Relaxed structures from a DFT study of W(NtBu)2(NMe2)2 adsorbed on bare Mo(110)

They can include metastable forms and reference structures, such as a clean host or a free molecule. Learned potentials proposed many of the starting structures, and made any amorphous part.

A slab (C12H30Mo88N4W), relaxed in r2SCAN+rVV10 with the first 44 atoms held:
135
Lattice="12.9631 0 0 -6.1003 11.8623 0 0 0 31" pbc="T T F"
Mo 6.482 0 5
Mo 9.15 0.539 5
Mo 11.819 1.078 5
Mo 1.525 1.618 5
Mo 4.194 2.157 5
Mo 6.863 2.696 5
Mo 9.532 3.235 5
Mo -0.762 3.774 5
Mo 1.906 4.314 5
Mo 4.575 4.853 5
Mo 7.244 5.392 5
Mo -3.05 5.931 5
Mo -0.381 6.47 5
Mo 2.288 7.01 5
Mo 4.957 7.549 5
Mo 7.625 8.088 5
Mo -2.669 8.627 5
Mo 0 9.166 5
Mo 2.669 9.706 5
Mo 5.338 10.245 5
Mo -4.957 10.784 5
Mo -2.288 11.323 5
Mo 0 0 7.223
Mo 2.669 0.539 7.223
Mo 5.338 1.078 7.223
Mo 8.007 1.618 7.223
Mo 10.676 2.157 7.223
Mo 0.381 2.696 7.223
Mo 3.05 3.235 7.223
Mo 5.719 3.774 7.223
Mo 8.388 4.314 7.223
Mo -1.906 4.853 7.223
Mo 0.763 5.392 7.223
Mo 3.431 5.931 7.223
Mo 6.1 6.47 7.223
Mo 8.769 7.01 7.223
Mo -1.525 7.549 7.223
Mo 1.144 8.088 7.223
Mo 3.813 8.627 7.223
Mo 6.482 9.166 7.223
Mo -3.813 9.706 7.223
Mo -1.144 10.245 7.223
Mo 1.525 10.784 7.223
Mo 4.194 11.323 7.223
Mo 6.871 2.687 9.439
Mo -0.76 3.777 9.447
Mo 1.906 4.329 9.438
Mo 2.266 7.035 9.412
Mo 9.16 0.53 9.454
Mo 11.829 1.087 9.46
Mo 1.556 1.647 9.492
Mo 4.223 2.168 9.478
Mo 9.537 3.241 9.454
Mo 4.563 4.837 9.464
Mo 7.225 5.369 9.471
Mo -3.053 5.936 9.459
Mo -0.383 6.476 9.456
Mo 4.947 7.54 9.453
Mo 7.606 8.069 9.477
Mo -2.677 8.63 9.464
Mo -0.02 9.176 9.463
Mo 2.668 9.705 9.465
Mo 5.343 10.242 9.458
Mo -4.957 10.785 9.462
Mo -2.298 11.331 9.462
Mo 0.381 11.853 9.467
Mo 0.766 5.41 11.55
Mo 2.644 0.532 11.632
Mo 5.324 1.051 11.577
Mo 8.038 1.59 11.561
Mo 10.706 2.158 11.562
Mo 0.366 2.711 11.609
Mo 8.442 4.328 11.56
Mo -1.904 4.861 11.588
Mo 3.448 5.931 11.604
Mo 8.773 7.022 11.605
Mo -1.528 7.555 11.595
Mo 1.149 8.079 11.578
Mo 3.791 8.629 11.566
Mo 6.484 9.183 11.609
Mo -3.81 9.707 11.592
Mo -1.147 10.225 11.602
Mo 1.523 10.775 11.591
Mo 4.204 11.324 11.589
Mo 6.839 11.849 11.576
Mo 6.022 6.44 11.744
Mo 5.819 3.725 11.752
Mo 3.047 3.306 11.907
H 1.767 0.817 13.73
N 5.928 3.691 13.743
H 8.192 1.822 13.79
H 0.265 2.553 13.847
H 5.961 0.978 13.946
N 2.995 3.325 13.895
W 4.325 4.82 13.871
N 6.026 6.611 13.907
H 6.213 8.747 13.886
H 8.075 7.162 14.094
H 4.535 8.106 14.085
H 8.585 3.519 14.21
H 7.727 5.418 14.259
H 1.527 5.999 14.331
C 5.587 7.933 14.335
C 8.041 2.627 14.536
C 7.352 6.413 14.485
H 3.3 0.705 14.654
C 2.28 1.081 14.678
H 0.569 4.067 14.741
C 6.561 2.884 14.806
C 0.713 2.989 14.761
C 5.861 1.53 14.896
C 2.189 2.598 14.898
H 4.809 1.667 15.116
C 2.026 6.333 15.242
N 3.414 5.917 15.256
H 1.951 7.431 15.268
H 8.535 2.247 15.435
H 5.713 8.077 15.417
H 1.729 0.542 15.454
H 0.124 2.564 15.579
H 7.341 6.554 15.578
H 6.314 0.902 15.668
H 1.478 5.94 16.113
C 6.427 3.586 16.165
H 7.023 4.496 16.204
C 2.63 2.916 16.332
H 5.384 3.845 16.361
H 3.666 2.623 16.503
H 2.536 3.981 16.535
H 5.126 6.147 16.456
C 4.053 6.337 16.484
H 3.894 7.409 16.667
H 2.008 2.369 17.042
H 6.762 2.924 16.966
H 3.639 5.797 17.349

A slab (C12H30Mo88N4W), relaxed in r2SCAN+rVV10 with the first 44 atoms held:
135
Lattice="12.9631 0 0 -6.1003 11.8623 0 0 0 31" pbc="T T F"
Mo 6.482 0 5
Mo 9.15 0.539 5
Mo 11.819 1.078 5
Mo 1.525 1.618 5
Mo 4.194 2.157 5
Mo 6.863 2.696 5
Mo 9.532 3.235 5
Mo -0.762 3.774 5
Mo 1.906 4.314 5
Mo 4.575 4.853 5
Mo 7.244 5.392 5
Mo -3.05 5.931 5
Mo -0.381 6.47 5
Mo 2.288 7.01 5
Mo 4.957 7.549 5
Mo 7.625 8.088 5
Mo -2.669 8.627 5
Mo 0 9.166 5
Mo 2.669 9.706 5
Mo 5.338 10.245 5
Mo -4.957 10.784 5
Mo -2.288 11.323 5
Mo 0 0 7.223
Mo 2.669 0.539 7.223
Mo 5.338 1.078 7.223
Mo 8.007 1.618 7.223
Mo 10.676 2.157 7.223
Mo 0.381 2.696 7.223
Mo 3.05 3.235 7.223
Mo 5.719 3.774 7.223
Mo 8.388 4.314 7.223
Mo -1.906 4.853 7.223
Mo 0.763 5.392 7.223
Mo 3.431 5.931 7.223
Mo 6.1 6.47 7.223
Mo 8.769 7.01 7.223
Mo -1.525 7.549 7.223
Mo 1.144 8.088 7.223
Mo 3.813 8.627 7.223
Mo 6.482 9.166 7.223
Mo -3.813 9.706 7.223
Mo -1.144 10.245 7.223
Mo 1.525 10.784 7.223
Mo 4.194 11.323 7.223
Mo 7.269 5.373 9.429
Mo -3.036 5.937 9.442
Mo 4.957 7.549 9.431
Mo -0.014 9.16 9.442
Mo 2.644 9.724 9.429
Mo 6.463 0.005 9.457
Mo 9.154 0.552 9.453
Mo 11.827 1.075 9.464
Mo 1.525 1.618 9.455
Mo 4.186 2.16 9.464
Mo 6.86 2.683 9.453
Mo 9.55 3.23 9.457
Mo -0.748 3.783 9.458
Mo 1.938 4.34 9.492
Mo 4.605 4.863 9.464
Mo -0.369 6.472 9.46
Mo 2.302 7.037 9.464
Mo 7.611 8.06 9.464
Mo -2.681 8.625 9.46
Mo 5.308 10.235 9.464
Mo -4.988 10.757 9.492
Mo -2.302 11.315 9.458
Mo 8.433 4.276 11.49
Mo 1.48 10.822 11.49
Mo 0.01 0.009 11.61
Mo 2.671 0.551 11.601
Mo 5.317 1.076 11.59
Mo 8.007 1.618 11.583
Mo 10.696 2.159 11.59
Mo 0.379 2.684 11.601
Mo 3.04 3.226 11.611
Mo 5.695 3.727 11.598
Mo -1.871 4.847 11.585
Mo 0.764 5.38 11.61
Mo 6.144 6.43 11.643
Mo 8.821 7.033 11.599
Mo -1.525 7.549 11.586
Mo 1.092 8.065 11.599
Mo 3.769 8.668 11.643
Mo -3.814 9.717 11.61
Mo -1.179 10.251 11.585
Mo 4.218 11.37 11.598
Mo 3.464 5.964 11.936
Mo 6.449 9.133 11.936
W 4.956 7.549 13.73
H 5.331 4.333 13.83
N 6.531 6.067 13.803
H 8.184 7.376 13.834
H 1.729 7.721 13.835
N 3.382 9.03 13.804
H 4.581 10.764 13.83
H 7.109 4.032 13.909
H 8.6 5.62 13.892
N 3.57 6.074 13.934
N 6.343 9.023 13.934
H 1.313 9.477 13.892
H 2.803 11.065 13.909
H 2.806 3.455 14.207
C 6.288 4.696 14.232
H 0.988 5.236 14.225
C 7.886 6.394 14.227
C 2.027 8.704 14.227
H -4.039 9.864 14.226
C 3.624 10.401 14.233
H -5.858 11.642 14.208
C 3.192 3.902 15.134
C 2.963 5.423 15.12
C 6.95 9.674 15.12
C 6.72 11.194 15.135
C 1.436 5.592 15.164
C -4.486 9.506 15.163
H 4.232 3.616 15.253
H 6.226 4.603 15.327
H 7.981 6.448 15.322
H 1.115 6.614 15.337
H -4.164 8.483 15.334
H 1.932 8.649 15.322
H 3.687 10.494 15.327
H 5.68 11.479 15.256
H 2.629 3.457 15.957
H 1.023 4.975 15.964
H -4.074 10.121 15.965
H -5.679 11.639 15.958
H 4.666 5.894 16.387
C 3.583 6.049 16.374
H 3.385 7.125 16.402
H 6.528 7.971 16.401
C 6.33 9.047 16.374
H 5.247 9.201 16.387
H 3.172 5.61 17.287
H 6.741 9.486 17.287

A slab (C12H30Mo88N4W), relaxed in r2SCAN+rVV10 with the first 44 atoms held:
135
Lattice="12.9631 0 0 -6.1003 11.8623 0 0 0 31" pbc="T T F"
Mo 6.482 0 5
Mo 9.15 0.539 5
Mo 11.819 1.078 5
Mo 1.525 1.618 5
Mo 4.194 2.157 5
Mo 6.863 2.696 5
Mo 9.532 3.235 5
Mo -0.762 3.774 5
Mo 1.906 4.314 5
Mo 4.575 4.853 5
Mo 7.244 5.392 5
Mo -3.05 5.931 5
Mo -0.381 6.47 5
Mo 2.288 7.01 5
Mo 4.957 7.549 5
Mo 7.625 8.088 5
Mo -2.669 8.627 5
Mo 0 9.166 5
Mo 2.669 9.706 5
Mo 5.338 10.245 5
Mo -4.957 10.784 5
Mo -2.288 11.323 5
Mo 0 0 7.223
Mo 2.669 0.539 7.223
Mo 5.338 1.078 7.223
Mo 8.007 1.618 7.223
Mo 10.676 2.157 7.223
Mo 0.381 2.696 7.223
Mo 3.05 3.235 7.223
Mo 5.719 3.774 7.223
Mo 8.388 4.314 7.223
Mo -1.906 4.853 7.223
Mo 0.763 5.392 7.223
Mo 3.431 5.931 7.223
Mo 6.1 6.47 7.223
Mo 8.769 7.01 7.223
Mo -1.525 7.549 7.223
Mo 1.144 8.088 7.223
Mo 3.813 8.627 7.223
Mo 6.482 9.166 7.223
Mo -3.813 9.706 7.223
Mo -1.144 10.245 7.223
Mo 1.525 10.784 7.223
Mo 4.194 11.323 7.223
Mo 4.59 4.828 9.446
Mo 2.313 7.022 9.434
Mo -2.68 8.614 9.448
Mo -0.018 9.172 9.445
Mo 6.482 0.012 9.452
Mo 9.153 0.538 9.465
Mo 11.815 1.076 9.451
Mo 1.523 1.62 9.451
Mo 4.194 2.151 9.465
Mo 6.884 2.688 9.451
Mo 9.541 3.242 9.458
Mo -0.751 3.781 9.452
Mo 1.931 4.335 9.491
Mo 7.251 5.393 9.451
Mo -3.035 5.944 9.459
Mo -0.353 6.488 9.489
Mo 4.935 7.51 9.474
Mo 7.611 8.091 9.45
Mo 2.639 9.698 9.466
Mo 5.307 10.223 9.485
Mo -4.969 10.778 9.453
Mo -2.301 11.325 9.451
Mo -1.2 10.277 11.497
Mo 0.009 0.02 11.586
Mo 2.643 0.537 11.59
Mo 5.335 1.081 11.562
Mo 8.029 1.616 11.588
Mo 10.683 2.163 11.592
Mo 0.367 2.696 11.588
Mo 3.017 3.169 11.611
Mo 5.753 3.752 11.553
Mo 8.426 4.316 11.569
Mo -1.893 4.861 11.591
Mo 0.77 5.434 11.627
Mo 6.132 6.485 11.558
Mo 8.774 7.007 11.596
Mo 6.495 9.169 11.603
Mo -3.857 9.705 11.578
Mo 1.543 10.831 11.58
Mo 4.223 11.337 11.625
Mo -1.596 7.539 11.656
Mo 1.121 8.075 11.717
Mo 3.784 8.623 11.84
Mo 3.473 5.841 11.853
H -1.37 8.736 13.524
H 5.964 3.711 13.692
H 0.135 10.628 13.685
H 3.731 2.827 13.798
N 3.666 5.57 13.84
N 0.742 8.586 13.837
N 3.679 8.599 13.848
H 1.916 10.332 13.835
W 2.418 7.094 13.892
H 5.031 11.004 13.851
H -0.754 7.127 14.137
H 6.409 9.012 14.117
H 6.284 5.421 14.184
C -0.615 8.21 14.19
C 0.919 9.989 14.156
H 0.985 4.326 14.301
C 5.798 4.486 14.474
C 3.659 3.291 14.8
C 4.317 4.672 14.805
C 4.482 10.758 14.779
H 3.497 11.225 14.756
H 5.836 7.596 15.007
C 5.838 8.687 15
C 4.413 9.241 14.958
H 2.619 3.322 15.105
H -0.441 4.912 15.16
C 0.659 4.865 15.195
N 1.227 6.194 15.24
H -0.91 8.553 15.191
H 0.848 10.195 15.235
H 6.342 4.075 15.33
H 4.2 2.609 15.463
H 5.055 11.214 15.591
H 6.377 9.054 15.879
H 0.928 4.273 16.085
C 4.232 5.24 16.229
H 4.81 6.161 16.311
C 3.705 8.953 16.287
H 2.724 9.428 16.305
C 0.799 6.873 16.444
H 1.053 7.933 16.414
H 3.577 7.88 16.445
H 3.196 5.447 16.495
H -0.285 6.779 16.598
H 4.642 4.522 16.943
H 4.285 9.348 17.125
H 1.287 6.442 17.333

A slab (C12H30Mo88N4W), relaxed in r2SCAN+rVV10 with the first 44 atoms held:
135
Lattice="12.9631 0 0 -6.1003 11.8623 0 0 0 31" pbc="T T F"
Mo 6.482 0 5
Mo 9.15 0.539 5
Mo 11.819 1.078 5
Mo 1.525 1.618 5
Mo 4.194 2.157 5
Mo 6.863 2.696 5
Mo 9.532 3.235 5
Mo -0.762 3.774 5
Mo 1.906 4.314 5
Mo 4.575 4.853 5
Mo 7.244 5.392 5
Mo -3.05 5.931 5
Mo -0.381 6.47 5
Mo 2.288 7.01 5
Mo 4.957 7.549 5
Mo 7.625 8.088 5
Mo -2.669 8.627 5
Mo 0 9.166 5
Mo 2.669 9.706 5
Mo 5.338 10.245 5
Mo -4.957 10.784 5
Mo -2.288 11.323 5
Mo 0 0 7.223
Mo 2.669 0.539 7.223
Mo 5.338 1.078 7.223
Mo 8.007 1.618 7.223
Mo 10.676 2.157 7.223
Mo 0.381 2.696 7.223
Mo 3.05 3.235 7.223
Mo 5.719 3.774 7.223
Mo 8.388 4.314 7.223
Mo -1.906 4.853 7.223
Mo 0.763 5.392 7.223
Mo 3.431 5.931 7.223
Mo 6.1 6.47 7.223
Mo 8.769 7.01 7.223
Mo -1.525 7.549 7.223
Mo 1.144 8.088 7.223
Mo 3.813 8.627 7.223
Mo 6.482 9.166 7.223
Mo -3.813 9.706 7.223
Mo -1.144 10.245 7.223
Mo 1.525 10.784 7.223
Mo 4.194 11.323 7.223
Mo 2.29 7.004 9.45
Mo 4.96 7.547 9.433
Mo 0.013 9.163 9.445
Mo 2.676 9.713 9.445
Mo -4.941 10.792 9.45
Mo -2.272 11.296 9.402
Mo 6.487 0.01 9.453
Mo 9.156 0.538 9.462
Mo 11.827 1.094 9.477
Mo 1.505 1.621 9.495
Mo 4.186 2.142 9.463
Mo 6.86 2.694 9.465
Mo 9.534 3.237 9.456
Mo -0.765 3.786 9.463
Mo 1.893 4.3 9.483
Mo 4.558 4.833 9.464
Mo 7.253 5.391 9.463
Mo 9.903 5.922 9.461
Mo -0.38 6.477 9.457
Mo 7.631 8.097 9.476
Mo -2.679 8.607 9.475
Mo 5.358 10.26 9.469
Mo -1.129 10.259 11.54
Mo 2.701 0.467 11.586
Mo 5.341 1.084 11.615
Mo 7.983 1.625 11.579
Mo 10.689 2.175 11.603
Mo 5.695 3.769 11.59
Mo 8.384 4.337 11.607
Mo -1.94 4.864 11.559
Mo 0.752 5.434 11.623
Mo 3.453 5.954 11.566
Mo 6.092 6.455 11.588
Mo -1.505 7.552 11.567
Mo 1.163 8.134 11.571
Mo 3.794 8.606 11.582
Mo 6.449 9.164 11.564
Mo 1.528 10.792 11.597
Mo 4.168 11.303 11.605
Mo 0.407 2.745 11.682
Mo 8.706 7.012 11.695
Mo -3.755 9.654 11.675
Mo 3.028 3.251 11.758
Mo 6.818 11.843 11.773
N -3.996 8.337 13.431
N 1.758 3.072 13.568
H 1.5 5.924 13.572
H -1.907 7.914 13.745
N -0.01 0.332 13.843
W 1.731 1.132 13.792
H 10.37 1.71 13.768
H 6.882 8.681 13.768
H 4.054 11.334 13.79
H -0.058 5.021 13.964
H 3.691 4.901 14.115
H 4.718 1.619 14.2
C 0.945 5.297 14.318
C -2.836 8.128 14.303
C 7.827 8.562 14.325
H -1.199 2.634 14.425
C 11.089 1.799 14.61
H 5.225 10.226 14.573
C 1.76 4.069 14.694
C 4.731 11.192 14.655
H -1.028 11.818 14.723
C 11.834 0.474 14.811
H -2.616 9.026 14.896
H 7.974 9.467 14.929
C 4.524 0.874 14.979
C 3.202 4.472 15
H -3.005 7.281 14.981
H 7.667 7.703 14.991
N 3.099 0.611 15.11
H 0.816 5.983 15.159
H 3.786 3.602 15.306
H 10.456 2.037 15.469
H 4.046 11.174 15.508
H 0.116 3.209 15.845
H 3.23 5.216 15.8
H 4.928 1.265 15.924
C 1.161 3.486 15.976
C 12.367 0.375 16.247
H 1.729 2.611 16.3
H -2.581 10.777 16.283
H -4.269 11.3 16.319
C -3.243 11.653 16.285
H 0.21 1.083 16.433
H 6.638 11.228 16.432
H 1.212 4.232 16.773
H 11.567 0.573 16.962
H 3.063 0.354 17.206

The free adsorbate (C12H30N4W), relaxed in r2SCAN+rVV10:
47
C12H30N4W
W 0.029 0.759 0.018
C 1.397 -2.601 1.032
C 2.245 -1.338 0.862
C 3.255 -1.537 -0.274
C 2.984 -1.026 2.169
N 1.405 -0.22 0.536
H 0.863 -2.821 0.107
H 0.664 -2.457 1.827
H 2.025 -3.458 1.286
H 3.862 -0.639 -0.404
H 3.919 -2.376 -0.056
H 2.733 -1.737 -1.211
H 2.268 -0.867 2.977
H 3.584 -0.121 2.057
H 3.645 -1.851 2.445
C -1.813 -1.912 -2.039
C -2.362 -1.135 -0.837
C -3.696 -0.477 -1.209
C -2.564 -2.081 0.352
N -1.429 -0.104 -0.479
H -1.648 -1.237 -2.88
H -0.859 -2.376 -1.781
H -2.512 -2.692 -2.347
H -4.089 0.088 -0.362
H -3.559 0.209 -2.047
H -4.432 -1.232 -1.494
H -1.619 -2.554 0.62
H -3.29 -2.859 0.106
H -2.928 -1.525 1.218
C -1.803 2.418 1.773
N -0.466 1.908 1.533
C 0.47 2.357 2.545
H -1.82 3.516 1.738
H -2.497 2.039 1.026
H -2.161 2.115 2.768
H 0.562 3.452 2.542
H 1.456 1.929 2.372
H 0.132 2.058 3.548
C 2.013 2.159 -1.799
N 0.633 1.799 -1.535
C -0.259 2.309 -2.559
H 2.143 3.25 -1.804
H 2.33 1.785 -2.784
H 2.669 1.736 -1.042
H -0.233 3.407 -2.596
H -1.284 1.997 -2.365
H 0.036 1.94 -3.551

A slab (C12H30Mo88N4W), relaxed in rev-vdW-DF2 with the first 44 atoms held:
135
Lattice="12.98 0 0 -6.1082 11.8777 0 0 0 31.0403" pbc="T T F"
Mo 6.49 0 5.006
Mo 9.162 0.54 5.006
Mo 11.834 1.079 5.006
Mo 1.527 1.62 5.006
Mo 4.199 2.16 5.006
Mo 6.872 2.7 5.006
Mo 9.544 3.239 5.006
Mo -0.763 3.779 5.006
Mo 1.909 4.32 5.006
Mo 4.581 4.859 5.006
Mo 7.253 5.399 5.006
Mo -3.054 5.939 5.006
Mo -0.382 6.478 5.006
Mo 2.291 7.019 5.006
Mo 4.963 7.559 5.006
Mo 7.635 8.098 5.006
Mo -2.673 8.638 5.006
Mo 0 9.178 5.006
Mo 2.673 9.719 5.006
Mo 5.345 10.258 5.006
Mo -4.963 10.798 5.006
Mo -2.291 11.338 5.006
Mo 0 0 7.232
Mo 2.672 0.54 7.232
Mo 5.345 1.079 7.232
Mo 8.017 1.62 7.232
Mo 10.69 2.16 7.232
Mo 0.381 2.7 7.232
Mo 3.054 3.239 7.232
Mo 5.726 3.779 7.232
Mo 8.399 4.32 7.232
Mo -1.909 4.859 7.232
Mo 0.764 5.399 7.232
Mo 3.435 5.939 7.232
Mo 6.108 6.478 7.232
Mo 8.78 7.019 7.232
Mo -1.527 7.559 7.232
Mo 1.145 8.098 7.232
Mo 3.818 8.638 7.232
Mo 6.49 9.178 7.232
Mo -3.818 9.719 7.232
Mo -1.146 10.258 7.232
Mo 1.527 10.798 7.232
Mo 4.199 11.338 7.232
Mo 2.271 7.043 9.424
Mo 9.171 0.531 9.464
Mo 11.846 1.088 9.469
Mo 1.56 1.649 9.501
Mo 4.228 2.177 9.491
Mo 6.879 2.692 9.452
Mo 9.55 3.245 9.465
Mo -0.76 3.782 9.457
Mo 1.913 4.332 9.452
Mo 4.57 4.841 9.479
Mo 7.23 5.374 9.484
Mo 9.922 5.944 9.468
Mo -0.384 6.484 9.467
Mo 4.955 7.547 9.465
Mo 7.614 8.077 9.488
Mo -2.68 8.642 9.474
Mo -0.018 9.188 9.474
Mo 2.673 9.718 9.475
Mo 5.348 10.255 9.467
Mo -4.963 10.798 9.47
Mo -2.301 11.347 9.473
Mo 0.381 11.869 9.477
Mo 2.651 0.534 11.636
Mo 5.329 1.051 11.588
Mo 8.046 1.591 11.572
Mo 10.717 2.162 11.574
Mo 0.37 2.718 11.616
Mo 8.454 4.335 11.574
Mo -1.906 4.867 11.603
Mo 0.765 5.417 11.564
Mo 3.451 5.942 11.619
Mo 8.783 7.027 11.611
Mo -1.531 7.563 11.606
Mo 1.151 8.093 11.59
Mo 3.797 8.646 11.579
Mo 6.491 9.197 11.614
Mo -3.813 9.719 11.604
Mo -1.147 10.239 11.617
Mo 1.526 10.789 11.606
Mo 4.207 11.34 11.603
Mo 6.847 11.867 11.587
Mo 5.829 3.725 11.785
Mo 6.026 6.446 11.766
Mo 3.056 3.311 11.927
H 1.781 0.824 13.752
H 8.223 1.848 13.81
N 5.934 3.691 13.78
H 0.249 2.571 13.859
N 2.989 3.341 13.923
W 4.326 4.84 13.901
N 6.021 6.627 13.936
H 6.203 8.771 13.916
H 5.972 0.98 13.981
H 8.073 7.193 14.135
H 4.515 8.122 14.103
H 8.606 3.553 14.247
H 7.736 5.434 14.282
H 1.514 6.049 14.301
C 5.573 7.951 14.365
C 7.35 6.431 14.521
C 8.067 2.647 14.572
H 3.297 0.719 14.727
C 2.269 1.096 14.721
C 6.582 2.891 14.849
C 0.695 3.01 14.784
H 0.548 4.096 14.76
C 5.895 1.524 14.947
C 2.173 2.618 14.93
H 4.841 1.641 15.205
C 1.998 6.374 15.234
N 3.387 5.945 15.277
H 1.93 7.48 15.268
H 1.693 0.557 15.491
H 8.572 2.26 15.473
H 5.69 8.093 15.459
H 0.095 2.584 15.604
H 7.332 6.561 15.624
H 6.385 0.89 15.704
H 1.421 5.976 16.094
C 6.45 3.594 16.214
H 7.053 4.509 16.257
C 2.61 2.944 16.37
H 5.401 3.855 16.417
H 3.66 2.669 16.541
H 5.082 6.151 16.525
C 4.005 6.362 16.523
H 2.492 4.013 16.582
H 3.857 7.446 16.699
H 6.789 2.925 17.019
H 1.996 2.376 17.084
H 3.555 5.831 17.387

A slab (C12H30Mo88N4W), relaxed in vdW-DF2 with the first 44 atoms held:
135
Lattice="13.3105 0 0 -6.2638 12.1802 0 0 0 31.8308" pbc="T T F"
Mo 6.656 0 5.134
Mo 9.395 0.553 5.134
Mo 12.136 1.107 5.134
Mo 1.566 1.661 5.134
Mo 4.306 2.215 5.134
Mo 7.047 2.768 5.134
Mo 9.787 3.322 5.134
Mo -0.782 3.875 5.134
Mo 1.957 4.43 5.134
Mo 4.698 4.983 5.134
Mo 7.438 5.536 5.134
Mo -3.132 6.09 5.134
Mo -0.391 6.643 5.134
Mo 2.349 7.198 5.134
Mo 5.09 7.751 5.134
Mo 7.829 8.305 5.134
Mo -2.741 8.858 5.134
Mo 0 9.412 5.134
Mo 2.74 9.966 5.134
Mo 5.481 10.52 5.134
Mo -5.09 11.073 5.134
Mo -2.349 11.626 5.134
Mo 0 0 7.417
Mo 2.74 0.553 7.417
Mo 5.481 1.107 7.417
Mo 8.222 1.661 7.417
Mo 10.962 2.215 7.417
Mo 0.391 2.768 7.417
Mo 3.132 3.322 7.417
Mo 5.872 3.875 7.417
Mo 8.613 4.43 7.417
Mo -1.957 4.983 7.417
Mo 0.783 5.536 7.417
Mo 3.523 6.09 7.417
Mo 6.264 6.643 7.417
Mo 9.004 7.198 7.417
Mo -1.566 7.751 7.417
Mo 1.175 8.305 7.417
Mo 3.915 8.858 7.417
Mo 6.656 9.412 7.417
Mo -3.915 9.966 7.417
Mo -1.175 10.52 7.417
Mo 1.566 11.073 7.417
Mo 4.306 11.626 7.417
Mo 6.648 0 9.717
Mo 9.395 0.551 9.709
Mo 12.136 1.108 9.704
Mo 1.593 1.686 9.737
Mo 4.334 2.242 9.742
Mo 7.049 2.775 9.701
Mo 9.788 3.326 9.711
Mo -0.786 3.868 9.704
Mo 1.966 4.441 9.701
Mo 7.412 5.503 9.746
Mo 10.177 6.087 9.706
Mo -0.388 6.642 9.707
Mo 2.343 7.216 9.664
Mo 7.811 8.287 9.726
Mo -2.734 8.868 9.697
Mo -0.008 9.423 9.716
Mo 2.741 9.964 9.713
Mo 5.483 10.523 9.7
Mo -5.103 11.069 9.7
Mo -2.357 11.631 9.704
Mo 4.686 4.959 9.769
Mo 5.102 7.742 9.757
Mo 9.07 7.179 11.846
Mo 2.727 0.506 11.897
Mo 5.475 1.127 11.863
Mo 8.228 1.643 11.863
Mo 10.964 2.209 11.884
Mo 0.355 2.745 11.888
Mo 8.649 4.432 11.901
Mo -1.935 4.971 11.89
Mo 0.779 5.539 11.854
Mo -1.544 7.754 11.891
Mo 1.184 8.293 11.88
Mo 3.85 8.869 11.862
Mo -3.883 9.966 11.873
Mo -1.154 10.501 11.906
Mo 1.552 11.091 11.9
Mo 4.315 11.633 11.891
Mo 7.01 12.128 11.884
Mo 3.528 6.069 11.967
Mo 6.744 9.404 11.993
Mo 5.932 3.921 12.149
Mo 6.197 6.706 12.082
Mo 3.063 3.3 12.274
N 6.536 8.191 13.847
H 8.651 3.569 14.222
H 8.604 7.689 14.193
H 4.456 8.626 14.224
H 2.201 0.463 14.268
N 2.883 3.174 14.317
N 5.915 4.211 14.307
W 4.053 4.773 14.337
H 0.316 2.185 14.388
H 6.979 1.663 14.592
H 1.176 5.755 14.673
C 7.715 8.018 14.742
C 5.415 8.576 14.751
H 8.396 5.151 15.012
C 8.282 4.073 15.127
H 3.71 0.71 15.182
C 2.628 0.852 15.204
H 7.978 8.962 15.241
H 5.605 9.557 15.207
H 1.494 7.361 15.345
C 2.259 2.341 15.404
C 0.72 2.514 15.354
C 6.812 3.691 15.409
C 6.686 2.152 15.526
H 0.434 3.555 15.509
C 1.626 6.283 15.514
H 7.503 7.267 15.516
H 5.301 7.839 15.551
H 5.657 1.86 15.747
N 3.057 5.941 15.654
H 8.931 3.741 15.944
H 2.209 0.236 16.006
H 0.238 1.9 16.121
H 7.333 1.774 16.323
H 1.076 6.007 16.425
H 6.564 5.417 16.73
C 2.746 2.763 16.816
C 6.43 4.333 16.768
H 3.827 2.64 16.911
C 3.574 6.523 16.904
H 3.403 7.608 16.927
H 2.49 3.8 17.031
H 5.397 4.115 17.042
H 4.639 6.342 17.019
H 2.272 2.129 17.571
H 7.074 3.943 17.561
H 3.057 6.09 17.773
